Relaxed surfaces of La6Ir3Cd (P21/m)

Miller indices refer to the conventional cell with roughly a = 11.9 Å, b = 4.3 Å, c = 12.2 Å, beta = 108.2°. A slab's termination, or an adsorbate's site, needn't be the most stable one. Unless it was free, the lattice is the bulk crystal's, which may come from another functional.

A (20-1) slab (4 Cd, 12 Ir and 24 La atoms), relaxed in r2SCAN+rVV10 with the first 18 atoms held:
40
Lattice="4.2576 0 0 0 23.7362 0 0 0 26.6824" pbc="T T F"
Ir 1.064 5.804 11.107
La 3.193 20.479 11.214
La 1.064 17.115 11.311
La 1.064 8.892 11.654
La 1.064 12.672 11.722
Ir 3.193 10.715 11.799
La 1.064 0.301 11.931
La 3.193 4.35 12.317
Cd 3.193 15.021 12.845
Cd 1.064 19.497 13.837
La 1.064 6.431 14.366
La 3.193 10.48 14.751
Ir 1.064 0.067 14.883
La 3.193 1.889 15.029
La 3.193 21.845 14.961
La 3.193 17.402 15.371
La 1.064 14.038 15.468
Ir 3.193 4.977 15.575
Cd 1.064 8.786 8.073
La 1.064 19.291 8.304
La 3.193 15.036 8.842
La 3.193 23.297 8.761
La 3.193 11.298 8.913
Ir 1.064 13.221 8.984
La 1.064 3.165 9.443
La 3.193 6.574 9.429
Ir 3.193 17.995 9.646
Ir 1.064 21.833 9.846
Ir 3.193 1.843 10.671
Ir 1.064 8.938 16.011
Ir 3.193 12.685 16.836
Ir 1.064 16.523 17.037
La 3.193 7.616 17.239
La 1.064 4.207 17.254
Ir 3.193 21.296 17.699
La 1.064 19.481 17.84
La 1.064 23.219 17.769
La 1.064 11.22 17.922
La 3.193 15.226 18.378
Cd 3.193 1.995 18.61

A (001) slab (2 Cd, 6 Ir and 12 La atoms), relaxed in r2SCAN+rVV10 with the first 7 atoms held:
20
Lattice="4.2576 0 0 0 12.2293 0 0 0 26.2346" pbc="T T F"
Cd 3.193 8.027 11.317
La 1.064 10.783 11.817
La 3.193 4.285 12.172
Ir 3.193 0.139 12.926
La 1.064 7.339 13.828
Ir 1.064 4.466 13.991
La 1.064 1.52 14.286
La 1.064 2.697 7.803
La 3.193 10.525 8.378
Ir 3.193 4.087 9.08
Ir 1.064 12.111 9.138
La 1.064 5.992 9.415
La 3.193 1.328 10.387
La 3.193 10.659 15.21
Ir 3.193 7.795 15.825
La 3.193 4.843 15.959
Ir 1.064 11.655 16.881
Cd 1.064 2.451 17.433
La 1.064 8.598 17.472
La 3.193 0.064 18.472

A (100) slab (2 Cd, 6 Ir and 12 La atoms), relaxed in r2SCAN+rVV10 with the first 8 atoms held:
20
Lattice="4.2576 0 0 0 12.3466 0 0 0 28.1094" pbc="T T F"
La 1.064 7.581 12.289
Ir 1.064 10.467 12.399
La 1.064 1.042 13.151
Ir 3.193 6.901 14.054
La 3.193 9.932 14.259
La 3.193 3.938 15.081
Ir 1.064 2.276 15.843
La 1.064 7.042 15.983
La 3.193 6.337 8.602
La 1.064 2.436 9.515
Ir 1.064 5.414 10.039
La 3.193 11.188 10.686
Ir 3.193 1.707 11.238
La 3.193 4.561 11.733
La 3.193 0.523 16.833
Cd 1.064 10.226 17.186
Cd 3.193 6.064 18.367
La 1.064 3.347 18.521
Ir 3.193 1.534 19.398
La 1.064 12.281 20.018

A (111) slab (10 Cd, 30 Ir and 60 La atoms), relaxed in r2SCAN+rVV10:
100
Lattice="12.9493 0 0 -2.3823 12.841 0 0 0 33.947" pbc="T T F"
La 3.94 6.594 8.437
La 0.73 10.48 8.529
La 5.202 11.261 8.488
La -0.611 5.948 8.643
La 8.035 3.852 8.894
La 4.067 2.271 9.009
Cd 6.606 8.278 9.314
Ir 2.131 5.011 9.5
Ir 3.489 9.475 9.462
Ir 6.912 1.381 9.644
Ir 10.632 4.102 9.729
Ir -0.998 8.777 9.915
Ir 2.526 0.282 9.971
La 0.49 2.854 10.327
La 10.775 11.461 10.58
La 9.539 1.078 10.659
La 9.553 7.383 10.741
La 1.577 7.819 10.712
La 2.899 12.137 10.901
Cd 6.329 5.771 10.957
Cd 7.411 10.544 11.066
La 4.786 8.667 12.008
La 3.135 4.84 12.24
La 6.547 2.545 12.313
La 10.518 4.275 12.429
La 2.498 0.753 12.781
La -0.797 9.029 12.868
Ir 0.811 3.231 13.169
Ir 9.178 1.946 13.297
Ir 2.331 7.538 13.341
Ir -1.893 11.56 13.424
Ir 5.267 0.113 13.515
Ir 10.142 7.174 13.541
La 11.921 1.174 14.087
La 5.625 12.275 14.074
La 0.136 5.852 14.179
La 8.855 9.853 14.188
La 7.565 6.113 14.302
La 2.185 10.32 14.443
Cd 5.056 3.797 15
Cd 5.696 9.006 15.094
La 3.362 6.702 15.794
La 8.435 2.724 15.939
La 1.756 3.082 15.998
La 4.934 0.712 16.247
La -1.282 11.64 16.318
La 10.574 7.263 16.369
Ir 7.682 0.185 16.892
Ir 12.615 1.335 16.903
Ir 0.731 5.69 16.909
Ir 8.436 5.479 17.038
Ir 9.501 9.835 17.044
Ir 1.485 10.985 17.055
La 11.543 3.906 17.578
La 8.067 12.371 17.629
La 4.233 10.458 17.7
La 7.411 8.088 17.949
La 0.732 8.446 18.008
La 5.805 4.467 18.153
Cd 3.471 2.163 18.853
Cd 4.111 7.373 18.947
La 6.982 0.85 19.504
La 1.602 5.057 19.645
La 0.312 1.317 19.759
La 9.031 5.318 19.768
La 10.196 9.995 19.86
La 1.16 11.735 19.873
Ir 11.975 3.996 20.406
Ir 3.9 11.057 20.432
Ir 8.677 12.45 20.523
Ir 6.836 3.632 20.607
Ir -0.011 9.224 20.65
Ir 8.356 7.938 20.778
La 9.965 2.14 21.079
La 6.669 10.417 21.166
La 11.598 6.895 21.518
La 2.62 8.625 21.634
La 6.032 6.329 21.707
La 4.381 2.503 21.939
Cd 1.756 0.625 22.881
Cd 2.838 5.399 22.99
La 3.886 11.873 23.046
La 7.59 3.351 23.235
La -0.386 3.787 23.206
La -0.372 10.091 23.288
La 8.959 12.549 23.367
La 8.677 8.316 23.62
Ir 10.166 2.393 24.032
Ir 6.641 10.887 23.976
Ir 11.484 7.067 24.218
Ir 2.255 9.788 24.303
Ir 7.036 6.159 24.447
Ir 5.678 1.694 24.485
Cd 2.562 2.891 24.633
La 5.1 8.899 24.938
La 1.132 7.317 25.053
La 9.778 5.221 25.304
La 8.437 0.689 25.418
La 5.227 4.576 25.51
La 1.583 12.749 25.459

A (112) slab (8 Cd, 24 Ir and 48 La atoms), relaxed in r2SCAN+rVV10 with the first 31 atoms held:
80
Lattice="12.9493 0 0 -0.9824 14.9661 0 0 0 27.6209" pbc="T T F"
Ir 5.268 0.285 11.53
La 9.952 4.869 11.515
La 3.116 5.225 11.639
La 10.251 12.256 11.791
Ir 9.081 2.229 11.9
La 3.415 12.611 11.914
Ir 0.918 3.428 12.108
La 6.998 14.533 12.164
La 4.471 8.909 12.308
Cd 6.948 11.175 12.34
La 11.864 1.394 12.472
La 12.031 9.222 13.042
Ir 2.005 7.652 13.089
La -0.064 5.744 13.525
Ir 9.962 7.314 13.479
La 0.103 13.572 14.096
Cd 5.019 3.791 14.228
La 7.496 6.057 14.26
La 4.969 0.433 14.403
Ir 11.048 11.538 14.46
La 8.552 2.355 14.653
Ir 2.886 12.737 14.667
La 1.716 2.71 14.777
La 8.851 9.742 14.929
Ir 6.699 14.681 15.038
La 2.015 10.097 15.052
Ir 12.468 0.914 15.245
La 5.598 12.019 15.302
La 3.071 6.395 15.445
Cd 5.548 8.66 15.477
La 9.481 13.845 15.61
La 3.776 3.84 7.973
La 7.829 5.255 8.067
Cd 7.339 8.494 8.317
La 9.809 10.763 8.299
La 4.055 7.843 8.397
Ir 2.315 1.668 8.465
Ir 6.52 2.902 8.522
La 11.621 7.089 8.498
La 5.26 0.452 8.716
Ir 10.487 4.718 8.803
La 11.9 14.905 8.805
Ir 2.106 6.065 8.994
La 9.263 2.033 9.07
Cd 8.42 13.621 9.21
La 0.364 3.821 9.326
La 5.781 11.269 9.35
La 0.502 11.659 9.684
Ir 3.385 10.231 9.938
Ir 11.346 9.735 10.209
La 1.318 8.356 10.514
Cd 6.296 6.414 10.733
La 2.545 1.189 11.128
La 8.854 8.496 11.178
Ir -0.41 13.958 11.231
La 6.36 3.011 11.304
Ir 0.573 5.274 16.248
La 10.674 6.813 16.246
La 11.364 3.224 16.498
Ir 8.595 5.011 16.771
La 11.654 11.075 17.278
Cd 3.629 1.438 17.355
La 6.186 3.736 17.465
La 2.643 12.911 17.525
Ir 9.581 9.122 17.639
La 6.05 14.928 17.744
La 0.347 0.302 17.831
Ir 1.537 10.214 17.771
La 7.462 7.433 17.908
Ir 8.555 2.33 17.979
Ir 5.352 12.165 18.091
La 0.687 7.764 18.209
Ir 10.091 13.347 18.288
La 4.221 9.701 18.388
La 1.444 4.032 18.544
Cd 4.067 6.347 18.629
La 8.115 11.386 18.605
Ir 12.029 2.604 19.088
La 9.715 4.373 19.399
La 10.184 0.591 19.611

A (11-3) slab (8 Cd, 24 Ir and 48 La atoms), relaxed in r2SCAN+rVV10 with the first 36 atoms held:
80
Lattice="12.9493 0 0 4.9675 15.8706 0 0 0 29.2204" pbc="T T F"
La 2.997 1.014 12.293
Ir 9.668 7.522 12.524
Cd 13.768 9.673 12.484
La 9.833 0.838 12.626
Ir 2.468 3.754 12.584
La 2.169 6.617 12.871
La 5.031 14.765 12.855
La 10.421 13.992 13.053
La 14.846 12.769 13.208
La 5.181 4.273 13.39
La 7.286 11.995 13.407
La 10.466 10.052 13.636
Ir 10.631 3.368 13.738
Ir 4.881 7.136 13.677
Cd 6.531 1.217 13.777
La 4.352 9.877 13.969
Ir 7.954 14.574 14.413
La 11.235 6.037 14.631
La 7.664 7.576 14.589
Ir 15.912 14.909 14.807
La 1.597 3.736 15.252
Cd 12.369 12.396 15.443
Ir 14.018 6.477 15.543
Ir 8.268 10.245 15.483
La 8.433 3.56 15.585
La 11.613 1.617 15.814
La 13.718 9.34 15.83
La 4.053 0.844 16.012
La 13.446 15.492 16.167
La 3.781 6.996 16.349
La 5.886 14.718 16.366
Ir 3.482 9.859 16.636
La 9.066 12.775 16.595
Cd 5.131 3.94 16.736
Ir 9.231 6.091 16.697
La 15.902 12.599 16.928
Ir 6.3 14.131 8.134
La 1.154 0.742 8.827
La 9.126 14.405 9.113
La 16.346 14.262 9.646
Ir 3.914 1.12 9.702
Cd 15.107 7.013 9.693
La 6.45 12.153 9.813
La 3.617 3.927 9.926
La 11.773 11.485 10.349
La 3.21 10.176 10.358
La 6.557 1.619 10.459
La 8.555 9.297 10.569
Ir 12.119 0.706 10.827
Ir 6.306 4.34 10.816
Cd 12.984 14.466 10.779
La 11.86 7.534 10.925
La 5.616 7.098 10.974
Ir 5.873 9.832 11.314
Ir 9.36 11.934 11.344
La 8.949 4.784 11.722
Ir 4.303 12.318 11.743
La 12.714 3.297 11.764
Ir 1.647 1.294 17.478
La 9.95 8.829 17.498
La 6.185 10.316 17.456
Ir 9.539 1.679 17.877
Ir 13.026 3.781 17.907
La 13.283 6.515 18.246
La 7.039 6.079 18.295
Ir 12.594 9.272 18.404
Ir 6.78 12.907 18.393
Cd 10.883 15.017 18.441
La 10.344 4.316 18.651
La 12.342 11.994 18.762
La 7.126 2.127 18.872
La 2.74 3.437 18.863
La 15.282 9.685 19.294
La 12.449 1.46 19.407
Cd 3.793 6.6 19.527
Ir 14.985 12.493 19.519
La 7.521 15.221 19.574
La 14.741 15.078 20.108
La 4.796 12.87 20.393
Ir 17.566 15.352 21.087

A (10-2) slab (4 Cd, 12 Ir and 24 La atoms), relaxed in r2SCAN+rVV10 with the first 18 atoms held:
40
Lattice="4.2576 0 0 0 23.5533 0 0 0 25.7717" pbc="T T F"
La 3.193 10.165 10.956
Ir 1.064 12.093 11.133
La 3.193 5.003 11.268
La 3.193 21.168 11.286
La 3.193 1.274 11.43
La 1.064 17.695 11.362
La 3.193 13.966 11.628
Ir 1.064 3.135 11.768
Cd 1.064 7.524 11.888
Cd 3.193 18.343 13.884
Ir 3.193 22.732 14.004
La 1.064 11.901 14.143
La 1.064 1.04 14.341
La 3.193 8.171 14.409
La 1.064 4.699 14.486
La 1.064 20.864 14.504
Ir 3.193 13.774 14.639
La 1.064 15.701 14.816
Cd 3.193 5.22 7.922
La 1.064 11.493 8.201
La 1.064 22.546 8.166
Ir 3.193 9.653 8.25
La 3.193 18.843 8.336
La 1.064 7.807 8.426
La 1.064 15.139 8.642
Ir 3.193 0.684 8.729
La 1.064 2.653 8.726
Ir 1.064 20.091 9.725
Ir 3.193 16.357 9.866
Ir 1.064 9.51 15.906
Ir 3.193 5.776 16.046
Ir 1.064 1.629 17.043
La 3.193 23.213 17.045
La 3.193 10.727 17.129
La 3.193 18.059 17.345
La 1.064 7.024 17.436
Ir 1.064 16.214 17.521
La 3.193 3.32 17.606
La 3.193 14.374 17.57
Cd 1.064 20.647 17.85

A (30-1) slab (6 Cd, 18 Ir and 36 La atoms), relaxed in r2SCAN+rVV10 with the first 26 atoms held:
60
Lattice="4.2576 0 0 0 35.0378 0 0 0 29.8657" pbc="T T F"
La 3.193 11.084 12.474
La 1.064 14.712 12.569
La 1.064 7.028 12.79
La 1.064 24.377 13.189
Ir 3.193 22.461 13.602
Ir 1.064 9.716 13.846
Ir 1.064 17.506 13.764
La 1.064 20.641 13.772
Cd 3.193 26.883 13.893
Ir 3.193 13.593 14.148
Cd 1.064 31.463 14.102
La 3.193 2.667 14.223
Ir 3.193 5.803 14.231
Ir 1.064 0.847 14.393
La 3.193 33.97 14.805
La 3.193 16.28 15.205
La 3.193 8.597 15.425
La 1.064 12.225 15.521
La 3.193 29.664 15.973
La 1.064 5.299 16.098
La 3.193 22.738 16.55
La 1.064 26.366 16.646
La 1.064 18.682 16.866
La 1.064 0.993 17.266
Ir 3.193 34.116 17.678
La 1.064 32.295 17.848
La 3.193 34.27 8.427
La 1.064 3.057 8.47
La 1.064 30.264 8.758
La 3.193 7.005 8.867
Ir 3.193 1.79 9.84
Ir 1.064 33.028 9.787
Ir 1.064 5.691 9.953
La 3.193 26.218 10.03
Cd 1.064 19.916 10.223
Ir 3.193 29.241 10.325
Ir 1.064 24.428 10.41
La 3.193 22.522 10.665
La 3.193 4.332 11.275
La 1.064 0.519 11.402
La 3.193 31.944 11.401
La 3.193 18.019 11.974
La 1.064 28.69 12.153
Ir 1.064 29.107 17.751
Cd 3.193 3.623 18.049
Ir 1.064 21.448 18.056
Ir 3.193 25.281 18.222
Cd 1.064 7.808 18.286
La 3.193 14.192 18.323
Ir 3.193 17.493 18.344
Ir 1.064 12.368 18.455
La 3.193 10.378 18.812
La 3.193 28.079 19.29
La 3.193 20.352 19.497
La 1.064 24.034 19.544
La 1.064 16.955 20.071
La 1.064 12.411 21.33
La 1.064 8.699 21.614
Ir 3.193 10.427 21.563
Cd 3.193 15.023 21.81

A (30-2) slab (6 Cd, 18 Ir and 36 La atoms), relaxed in r2SCAN+rVV10 with the first 26 atoms held:
60
Lattice="4.2576 0 0 0 37.1814 0 0 0 29.302" pbc="T T F"
La 1.064 12.28 12.31
La 1.064 26.78 12.387
La 1.064 16.731 12.624
La 3.193 30.116 12.836
La 3.193 20.066 13.073
La 3.193 34.566 13.15
Ir 1.064 36.511 13.391
Ir 3.193 25.204 13.511
La 3.193 1.104 13.829
Cd 3.193 14.416 13.799
La 1.064 5.694 13.91
La 1.064 23.461 14.357
Ir 1.064 29.026 14.434
Ir 3.193 4.063 14.868
La 3.193 9.627 14.945
La 3.193 27.395 15.392
Cd 1.064 18.672 15.503
La 1.064 31.984 15.473
Ir 1.064 7.884 15.791
Ir 3.193 33.759 15.911
La 1.064 13.022 16.229
La 1.064 35.703 16.152
La 1.064 2.973 16.466
La 3.193 16.358 16.678
La 3.193 6.308 16.915
La 3.193 20.808 16.992
Cd 1.064 9.012 8.171
La 1.064 3.003 8.813
La 3.193 6.489 8.883
La 3.193 11.428 9.302
Ir 1.064 13.309 9.704
La 3.193 15.119 9.837
La 1.064 19.385 10.01
Ir 3.193 1.658 10.147
Ir 1.064 5.542 10.429
La 1.064 37.058 10.627
Ir 3.193 17.885 11.125
La 3.193 23.301 11.17
La 3.193 4.045 11.623
La 1.064 8.567 11.593
Cd 1.064 32.533 11.553
Ir 1.064 21.651 11.946
Ir 3.193 10.345 12.027
Ir 1.064 22.743 17.275
Ir 3.193 11.437 17.356
Cd 3.193 0.555 17.749
La 3.193 24.521 17.709
La 1.064 29.044 17.679
La 1.064 9.787 18.132
Ir 1.064 15.203 18.177
La 3.193 33.211 18.675
Ir 3.193 27.546 18.873
Ir 1.064 31.431 19.155
La 3.193 13.704 19.292
La 1.064 17.97 19.465
Ir 3.193 19.779 19.598
La 1.064 21.661 20
La 1.064 26.599 20.419
La 3.193 30.086 20.489
Cd 3.193 24.076 21.131

A (10-3) slab (6 Cd, 18 Ir and 36 La atoms), relaxed in r2SCAN+rVV10 with the first 22 atoms held:
60
Lattice="4.2576 0 0 0 34.7071 0 0 0 27.7128" pbc="T T F"
La 3.193 8.546 11.662
La 1.064 26.479 11.935
La 3.193 12.124 12.444
La 3.193 29.911 12.467
La 3.193 15.824 12.936
La 1.064 33.63 12.856
Ir 1.064 13.897 13.101
La 3.193 20.962 13.53
Ir 3.193 27.261 13.588
Ir 3.193 0.68 13.672
Cd 3.193 5.31 13.727
Cd 1.064 18.198 13.986
Ir 1.064 22.828 14.041
Ir 1.064 30.954 14.125
La 1.064 2.547 14.183
Ir 3.193 9.611 14.611
La 1.064 7.684 14.777
La 3.193 24.586 14.856
La 1.064 28.305 15.246
La 1.064 11.385 15.269
La 3.193 31.737 15.778
La 1.064 14.963 16.05
La 1.064 2.471 8.117
La 3.193 23.399 8.329
La 3.193 6.602 8.363
La 3.193 27.013 8.806
La 1.064 10.389 8.854
Ir 1.064 25.174 9.069
La 3.193 32.939 9.14
Ir 3.193 3.864 9.339
Ir 3.193 11.982 9.692
Cd 3.193 16.801 9.77
Cd 1.064 29.73 9.784
Ir 1.064 7.667 9.947
Ir 1.064 34.563 9.862
La 1.064 13.963 10.014
La 1.064 19.478 10.265
Ir 3.193 21.293 10.541
La 3.193 1.46 10.954
La 1.064 5.009 11.059
La 1.064 23.046 11.226
La 3.193 0.463 16.487
La 3.193 18.5 16.654
La 1.064 22.048 16.759
Ir 1.064 2.215 17.172
La 3.193 4.031 17.448
La 3.193 9.545 17.699
Ir 3.193 15.841 17.766
Cd 1.064 6.707 17.943
Ir 3.193 23.652 17.85
Cd 3.193 28.485 17.929
Ir 1.064 11.526 18.021
Ir 1.064 19.644 18.374
La 1.064 25.277 18.573
Ir 3.193 33.041 18.644
La 3.193 13.119 18.858
La 1.064 31.203 18.907
La 1.064 0.109 19.383
La 1.064 16.906 19.35
La 3.193 21.037 19.596

A (20-3) slab (6 Cd, 18 Ir and 36 La atoms), relaxed in r2SCAN+rVV10 with the first 24 atoms held:
60
Lattice="4.2576 0 0 0 36.9871 0 0 0 28.2669" pbc="T T F"
La 1.064 31.953 11.85
Ir 3.193 14.869 11.864
Ir 1.064 26.388 12.542
La 3.193 9.305 12.556
La 3.193 24.458 12.683
La 3.193 28.317 12.724
La 1.064 5.892 13.2
Ir 3.193 0.367 13.63
La 1.064 2.259 13.658
Ir 1.064 10.842 13.771
La 3.193 19.417 13.838
Cd 1.064 22.005 14.036
Cd 3.193 33.005 14.231
La 1.064 35.593 14.429
Ir 3.193 7.181 14.496
La 3.193 15.764 14.609
Ir 1.064 17.656 14.637
La 3.193 12.131 15.067
La 1.064 26.693 15.543
La 1.064 30.552 15.584
La 1.064 8.718 15.711
Ir 3.193 28.622 15.725
Ir 1.064 3.154 16.403
La 3.193 23.057 16.417
La 1.064 36.116 7.819
La 1.064 2.737 7.955
Ir 3.193 0.862 8.411
La 3.193 32.556 8.676
La 1.064 28.964 9.601
La 1.064 25.301 9.751
Ir 1.064 34.041 9.804
La 3.193 5.773 9.906
Cd 1.064 8.49 10.095
Ir 3.193 23.499 10.103
Cd 3.193 19.098 10.459
Ir 1.064 4.076 10.626
La 1.064 21.707 10.593
Ir 3.193 30.38 10.601
La 3.193 2.204 10.893
La 3.193 35.531 11.015
La 1.064 13.017 11.741
La 1.064 16.722 11.674
La 3.193 5.006 16.526
La 3.193 1.301 16.593
La 1.064 19.479 17.252
La 1.064 15.819 17.374
Ir 3.193 13.947 17.641
Ir 1.064 24.63 17.665
La 3.193 33.303 17.674
Cd 1.064 35.912 17.808
Cd 3.193 9.532 18.172
Ir 1.064 31.511 18.163
La 1.064 12.25 18.361
Ir 3.193 20.969 18.462
La 3.193 29.709 18.516
La 3.193 26.046 18.666
La 1.064 22.454 19.591
Ir 1.064 17.16 19.856
La 3.193 15.286 20.312
La 3.193 18.893 20.448

A (40-1) slab (8 Cd, 24 Ir and 48 La atoms), relaxed in r2SCAN+rVV10 with the first 48 atoms held:
80
Lattice="4.2576 0 0 0 46.8697 0 0 0 32.516" pbc="T T F"
La 3.193 43.948 12.154
La 3.193 34.266 12.377
La 1.064 7.251 12.712
Ir 1.064 17.773 12.771
La 1.064 40.722 13.111
Ir 1.064 10.02 13.531
Ir 3.193 13.909 13.495
La 3.193 30.077 13.915
Ir 3.193 6.156 14.255
La 3.193 16.678 14.314
La 3.193 3.032 14.519
La 1.064 36.533 14.649
Ir 1.064 1.233 14.847
La 1.064 26.851 14.872
Cd 1.064 43.672 14.941
La 1.064 12.666 14.981
La 3.193 23.228 15.092
Cd 3.193 39.092 15.132
La 3.193 9.043 15.201
Ir 3.193 34.661 15.227
La 3.193 46.23 15.424
La 1.064 32.862 15.554
La 1.064 19.216 15.76
Ir 1.064 29.738 15.819
La 1.064 5.816 16.159
Ir 3.193 25.874 16.542
Ir 1.064 21.985 16.578
La 3.193 42.042 16.962
Ir 3.193 18.121 17.302
La 3.193 28.643 17.361
La 3.193 14.996 17.567
La 1.064 1.628 17.696
Ir 1.064 13.197 17.894
La 1.064 38.816 17.919
Cd 1.064 8.767 17.989
La 1.064 24.63 18.028
La 3.193 35.193 18.14
Cd 3.193 4.186 18.179
La 3.193 21.008 18.249
Ir 3.193 46.626 18.274
La 3.193 11.325 18.472
La 1.064 44.827 18.601
La 1.064 31.18 18.807
Ir 1.064 41.703 18.866
La 1.064 17.781 19.206
Ir 1.064 33.95 19.626
Ir 3.193 37.838 19.59
Ir 3.193 30.085 20.349
La 1.064 2.937 8.745
La 3.193 6.907 8.815
La 3.193 45.999 9.007
La 1.064 42.016 9.66
Ir 1.064 5.685 10.004
Ir 3.193 1.791 10.216
Ir 1.064 44.879 10.466
Ir 3.193 41.117 11.283
La 3.193 4.439 11.437
La 3.193 37.952 11.379
La 3.193 18.942 11.564
La 1.064 0.659 11.885
La 1.064 14.901 11.867
Cd 1.064 31.681 11.928
Ir 1.064 36.2 11.903
La 3.193 11.208 12.112
La 3.193 40.77 20.429
La 3.193 26.804 20.64
La 1.064 13.624 20.784
Ir 1.064 25 20.938
La 1.064 36.691 20.983
Ir 3.193 11.647 21.207
Cd 1.064 20.438 21.192
La 3.193 33.033 21.232
Cd 3.193 16.348 21.325
La 1.064 9.934 21.359
La 3.193 23.052 21.476
La 1.064 29.71 22.134
La 1.064 25.307 23.798
Cd 3.193 27.953 24.04
Ir 3.193 23.356 24.212
La 1.064 21.64 24.42

A (30-4) slab (8 Cd, 24 Ir and 48 La atoms), relaxed in r2SCAN+rVV10 with the first 40 atoms held:
80
Lattice="4.2576 0 0 0 50.8863 0 0 0 30.0512" pbc="T T F"
La 1.064 46.279 12.411
La 3.193 19.924 12.538
Cd 1.064 22.52 12.539
La 1.064 6.39 12.928
Ir 1.064 11.369 13.122
La 1.064 31.16 13.434
Ir 1.064 18.229 13.469
Ir 1.064 40.783 13.523
La 3.193 16.341 13.584
La 3.193 42.72 13.558
La 1.064 2.802 13.66
La 1.064 27.309 13.686
Ir 3.193 29.246 13.721
Ir 3.193 0.914 13.776
La 3.193 38.869 13.811
Ir 3.193 7.774 14.123
La 3.193 12.753 14.316
Cd 3.193 47.509 14.706
La 1.064 50.105 14.707
La 3.193 23.75 14.833
La 1.064 9.399 15.218
La 3.193 33.93 15.345
Cd 1.064 36.526 15.345
La 1.064 20.396 15.735
Ir 1.064 25.375 15.928
La 1.064 45.166 16.24
Ir 1.064 3.903 16.33
Ir 1.064 32.235 16.275
La 3.193 5.84 16.365
La 3.193 30.347 16.391
La 1.064 16.808 16.467
La 1.064 41.315 16.493
Ir 3.193 43.252 16.528
La 3.193 1.989 16.618
Ir 3.193 14.92 16.583
Ir 3.193 21.78 16.93
La 3.193 26.759 17.123
Cd 3.193 10.628 17.513
La 1.064 13.224 17.513
La 3.193 37.756 17.64
La 1.064 2.923 7.922
La 1.064 50.196 8.093
Ir 3.193 1.086 8.526
La 3.193 46.694 9.216
Cd 1.064 8.949 9.547
La 3.193 6.14 9.649
Ir 1.064 48.256 10.229
La 1.064 43.152 10.384
Ir 1.064 4.472 10.468
La 1.064 16.863 10.667
La 1.064 39.504 10.82
La 3.193 2.627 10.888
La 1.064 13.196 10.901
Ir 3.193 15.04 11.126
Ir 3.193 37.731 11.305
Ir 3.193 44.631 11.28
La 3.193 49.838 11.314
La 1.064 35.982 11.914
La 3.193 9.784 11.984
Cd 3.193 33.382 11.997
La 1.064 23.365 18.067
La 3.193 48.053 18.137
Cd 1.064 50.654 18.054
La 1.064 34.197 18.737
Ir 1.064 46.304 18.746
Ir 1.064 39.404 18.771
Ir 1.064 18.108 18.925
La 3.193 19.953 19.15
La 1.064 30.522 19.163
La 3.193 44.531 19.231
La 3.193 16.286 19.384
Ir 3.193 28.676 19.583
La 3.193 40.883 19.667
Ir 3.193 35.779 19.822
La 1.064 27.009 20.402
Cd 3.193 24.2 20.504
La 1.064 37.341 20.835
Ir 1.064 32.063 21.525
La 3.193 33.839 21.958
La 3.193 30.226 22.129

A (40-3) slab (8 Cd, 24 Ir and 48 La atoms), relaxed in r2SCAN+rVV10 with the first 46 atoms held:
80
Lattice="4.2576 0 0 0 51.0842 0 0 0 30.3968" pbc="T T F"
Ir 3.193 10.067 12.158
La 3.193 23.153 12.176
La 3.193 48.156 12.261
La 1.064 11.988 12.544
La 1.064 36.992 12.629
Ir 1.064 50.077 12.647
Ir 1.064 21.351 12.888
Ir 1.064 42.535 13.125
La 3.193 0.73 13.218
La 1.064 16.403 13.191
Cd 1.064 32.13 13.412
La 1.064 5.3 13.643
La 1.064 26.441 13.711
La 3.193 19.695 13.89
La 3.193 40.836 13.958
Cd 3.193 14.006 14.189
La 3.193 29.734 14.41
La 1.064 45.407 14.383
Ir 3.193 3.601 14.476
Ir 3.193 24.785 14.713
La 3.193 9.145 14.972
Ir 3.193 47.144 14.954
La 3.193 34.148 15.057
La 1.064 49.064 15.34
La 1.064 22.984 15.425
Ir 1.064 36.069 15.443
Ir 1.064 7.343 15.684
Ir 1.064 28.527 15.921
La 1.064 2.395 15.987
La 3.193 37.806 16.014
Cd 1.064 18.122 16.208
La 1.064 42.376 16.439
La 1.064 12.433 16.507
La 3.193 5.687 16.686
La 3.193 26.828 16.753
Cd 3.193 -0.002 16.985
La 3.193 15.726 17.205
La 1.064 31.399 17.179
Ir 3.193 40.678 17.272
Ir 3.193 10.777 17.508
Ir 3.193 33.136 17.75
La 3.193 46.221 17.768
La 3.193 20.14 17.853
La 1.064 35.056 18.136
La 1.064 8.976 18.221
Ir 1.064 22.061 18.239
Cd 1.064 9.027 8.192
La 1.064 2.995 8.36
La 3.193 6.463 8.692
La 3.193 11.345 9.496
Ir 3.193 1.553 9.584
La 1.064 50.827 9.935
Ir 1.064 13.194 10.024
Ir 1.064 5.407 10.17
La 3.193 14.996 10.295
Cd 1.064 46.239 10.542
La 1.064 19.266 10.801
La 1.064 40.257 11.005
La 3.193 3.822 11.241
La 1.064 8.331 11.562
La 3.193 43.722 11.687
Ir 3.193 17.664 11.785
Ir 3.193 38.738 12.104
Ir 1.064 44.474 18.293
Ir 1.064 14.464 18.612
La 1.064 39.49 18.71
La 3.193 23.798 18.834
La 1.064 28.306 19.156
La 3.193 42.956 19.392
La 3.193 12.862 19.596
Cd 3.193 36.973 19.855
La 1.064 17.132 20.102
Ir 3.193 26.721 20.227
Ir 3.193 18.934 20.372
La 3.193 32.385 20.462
Ir 1.064 30.575 20.813
La 1.064 20.783 20.901
La 1.064 25.665 21.705
La 3.193 29.133 22.037
Cd 3.193 23.101 22.205
